HfTiAs (Cmm2)

This crystal was modelled from Ti2As (I4/mmm; itself a constructed crystal) by making a 2 + 2 superlattice of Ti and Hf (110) planes.

Structure relaxed by r2SCAN in the program VASP. Relaxed separately: the machine-learned potential PET-OMAD-S.

Computing times, on virtual CPUs of a shared AMD EPYC server
Method | k-points | One run
r2SCAN (VASP) | 6×7×7 | not given
r2SCAN (GPAW) | 6×7×7 | 15 min on 8 CPUs
MS1 (VASP) | 6×7×7 | not given
PET-OMAD-S | n/a | under 1 s on 1 CPU
One run is the wall time to compute the 12-atom cell from scratch, at fixed geometry with those k-points, plus any analysis of its bands, orbitals and charges, which differs between methods.

The density of states is a broadened average over interpolated bands, and can be 20% or more from the value at the Fermi level itself.

The crystal is orthorhombic (Cmm2). Its primitive cell in extended XYZ format, in Å:
12
Lattice="0 0 -5.3642 1.846 -5.0617 0 -7.7701 0.0337 0" pbc="T T T"
Hf 1.385 -3.797 -4.035
Hf 0.461 -1.265 -4.035
Hf -1.531 -3.426 -2.697
Hf -4.393 -1.602 -2.697
Ti 0.462 -1.267 -1.343
Ti 1.384 -3.795 -1.343
Ti -2.432 -0.887 -5.348
Ti -3.492 -4.141 -5.348
As -4.94 -1.802 -0.035
As -4.06 -4.348 -2.635
As -0.984 -3.226 -0.035
As -1.865 -0.68 -2.635

Property | Method and value
Formation energy (eV/atom) | r2SCAN gives −0.841, PET-OMAD-S gives −0.805
Volume per atom (Å³) | r2SCAN gives 17.55, PET-OMAD-S gives 17.23
Bulk modulus (GPa) | PET-OMAD-S gives 132
Density of states within 0.4 eV of E_F (states/eV per atom) | r2SCAN gives 0.63

It has no band gap in r2SCAN, and the states at the Fermi level are mainly Ti d and Hf d.

At 0 K, PET-OMAD-S finds no imaginary vibration in a supercell of 48 atoms.